Relaxed surfaces of Zr11N10Pb2 (P-3m1)

Miller indices refer to the conventional cell with roughly a = 3.2 Å, c = 36.0 Å. A slab's termination, or an adsorbate's site, needn't be the most stable one. Unless it was free, the lattice is the bulk crystal's, which may come from another functional.

A (0001) slab (10 N, 2 Pb and 11 Zr atoms), relaxed in r2SCAN:
23
Lattice="3.2326 0 0 -1.6163 2.7995 0 0 0 47.2222" pbc="T T F"
Pb 0 1.866 7.499
Zr 1.616 0.933 10.225
N 0 1.866 11.565
Zr 0 0 12.833
N 1.616 0.933 14.142
Zr 0 1.866 15.559
N 1.616 0.933 16.969
Zr 0 0 18.222
N 0 1.866 19.51
Zr 1.616 0.933 20.926
N 0 1.866 22.342
Zr 0 0 23.611
N 1.616 0.933 24.88
Zr 0 1.866 26.296
N 1.616 0.933 27.712
Zr 0 0 29
N 0 1.866 30.254
Zr 1.616 0.933 31.663
N 0 1.866 33.08
Zr 0 0 34.389
N 1.616 0.933 35.657
Zr 0 1.866 36.997
Pb 1.616 0.933 39.723

A (10-12) slab (40 N, 8 Pb and 44 Zr atoms), relaxed in r2SCAN with the first 52 atoms held:
92
Lattice="3.2326 0 0 0 36.4205 0 0 0 29.4624" pbc="T T F"
Zr 0 24.052 11.692
Pb 1.616 18.636 11.793
Zr 0 1.218 11.917
Zr 1.616 32.19 12.013
Pb 0 14.772 12.137
Zr 1.616 9.356 12.238
N 1.616 22.652 12.418
N 0 5.128 12.525
Zr 0 29.375 12.52
N 1.616 36.097 12.621
N 0 7.92 12.959
Zr 1.616 26.601 13.033
N 1.616 2.473 13.056
Zr 0 21.19 13.135
Zr 0 34.699 13.348
Zr 0 11.787 13.561
N 1.616 30.504 13.64
Zr 1.616 6.377 13.664
N 0 25.057 13.737
N 1.616 33.301 14.075
Zr 0 3.602 14.176
N 0 27.849 14.171
N 1.616 10.325 14.278
Zr 1.616 23.622 14.458
Pb 0 18.205 14.56
Zr 1.616 0.787 14.683
Zr 0 31.76 14.78
Pb 1.616 14.341 14.903
Zr 0 8.925 15.005
N 0 22.222 15.184
N 1.616 4.697 15.291
Zr 1.616 28.944 15.286
N 0 35.666 15.387
N 1.616 7.49 15.726
N 0 2.043 15.823
Zr 0 26.17 15.799
Zr 1.616 20.76 15.901
Zr 1.616 34.269 16.114
Zr 1.616 11.357 16.327
Zr 0 5.946 16.43
N 0 30.074 16.406
N 1.616 24.627 16.503
N 0 32.871 16.841
Zr 1.616 3.172 16.943
N 1.616 27.419 16.937
N 0 9.895 17.044
Zr 0 23.191 17.224
Pb 1.616 17.775 17.326
Zr 0 0.357 17.449
Zr 1.616 31.329 17.546
Pb 0 13.911 17.669
Zr 1.616 8.495 17.771
Zr 1.616 27.446 7.754
N 0 25.951 8.203
N 0 28.755 8.639
Pb 0 19.244 8.935
Zr 1.616 24.594 9.01
Zr 1.616 1.618 9.39
N 0 23.139 9.592
N 0 0.096 9.848
Zr 1.616 29.764 9.829
N 0 2.922 10.298
Zr 1.616 21.736 10.295
Zr 0 27.044 10.304
Zr 1.616 35.187 10.673
N 0 30.91 10.9
Zr 1.616 12.14 11
N 1.616 25.498 10.964
N 0 33.761 11.332
N 0 10.704 11.448
N 1.616 28.298 11.387
Zr 1.616 3.95 11.486
N 1.616 21.843 18.015
Zr 0 28.597 17.977
N 0 4.248 18.075
N 1.616 35.206 18.131
N 0 7.049 18.499
Zr 0 20.407 18.462
N 1.616 1.637 18.562
Zr 0 33.781 18.789
Zr 1.616 5.503 19.159
Zr 0 10.811 19.168
N 1.616 29.625 19.165
Zr 0 2.783 19.633
N 1.616 32.451 19.614
N 1.616 9.408 19.87
Zr 0 30.929 20.073
Zr 0 7.953 20.452
Pb 1.616 13.303 20.527
N 1.616 3.792 20.823
N 1.616 6.596 21.26
Zr 0 5.101 21.708

A (10-13) slab (40 N, 8 Pb and 44 Zr atoms), relaxed in r2SCAN with the first 56 atoms held:
92
Lattice="3.2326 0 0 1.6163 36.9545 0 0 0 30.4731" pbc="T T F"
N 3.233 32.961 11.767
N 1.616 21.83 12.044
Zr 3.233 2.702 12.372
Zr 3.233 10.91 12.371
Zr 1.616 31.371 12.355
Zr 3.233 20.318 12.65
Zr 3.233 28.526 12.649
Zr 3.233 36.811 12.666
N 1.616 9.398 12.976
Zr 1.616 25.721 12.953
N 1.616 35.222 13.253
N 3.233 24.129 13.539
N 1.616 3.711 13.565
Zr 3.233 7.948 13.596
Pb 3.233 17.235 13.847
N 3.233 1.023 13.896
Pb 1.616 13.357 13.9
N 1.616 29.569 13.85
Zr 3.233 33.773 13.873
N 1.616 6.463 14.208
Zr 1.616 22.644 14.151
N 3.233 26.881 14.182
N 1.616 32.325 14.494
Zr 3.233 4.871 14.794
N 3.233 21.194 14.771
Zr 1.616 2.066 15.098
Zr 1.616 10.274 15.097
Zr 3.233 30.735 15.081
Zr 1.616 19.682 15.376
Zr 1.616 27.89 15.375
Zr 1.616 36.175 15.392
N 3.233 8.762 15.702
Zr 3.233 25.085 15.679
N 3.233 34.585 15.979
N 3.233 3.074 16.292
Zr 1.616 7.312 16.322
N 1.616 23.493 16.266
N 1.616 0.387 16.623
Pb 3.233 12.72 16.626
Pb 1.616 16.599 16.573
N 3.233 28.932 16.577
Zr 1.616 33.137 16.6
N 3.233 5.826 16.934
Zr 3.233 22.008 16.877
N 1.616 26.245 16.908
N 3.233 31.689 17.22
Zr 1.616 4.234 17.521
N 1.616 20.558 17.497
Zr 3.233 1.43 17.824
Zr 3.233 9.637 17.823
Zr 1.616 30.099 17.807
Zr 3.233 19.046 18.102
Zr 3.233 27.254 18.101
Zr 3.233 35.539 18.119
N 1.616 8.126 18.429
N 1.616 33.949 18.706
Zr 1.616 26.965 7.755
Pb 3.233 18.828 8.086
N 3.233 25.442 8.097
N 3.233 28.2 8.739
Zr 1.616 24.038 8.804
N 3.233 22.546 9.268
Zr 1.616 21.1 9.832
Zr 1.616 29.113 9.997
Zr 3.233 0.453 10.179
Zr 3.233 26.367 10.272
N 3.233 35.852 10.521
N 1.616 24.767 10.82
Pb 1.616 18.07 10.878
N 1.616 1.709 11.156
N 3.233 30.172 11.152
Zr 1.616 34.454 11.242
N 1.616 27.534 11.442
Zr 3.233 23.252 11.454
N 1.616 2.422 19.031
Zr 3.233 6.704 19.019
Zr 3.233 32.457 19.232
N 1.616 28.246 19.317
N 1.616 36.739 19.321
Pb 1.616 11.886 19.595
N 1.616 5.188 19.653
N 1.616 31.058 19.952
Zr 3.233 3.589 20.201
Zr 3.233 29.503 20.294
Zr 1.616 0.843 20.476
Zr 1.616 8.856 20.642
N 3.233 7.41 21.205
N 3.233 1.756 21.734
Zr 1.616 5.918 21.669
N 3.233 4.514 22.376
Pb 3.233 11.127 22.387
Zr 1.616 2.991 22.718
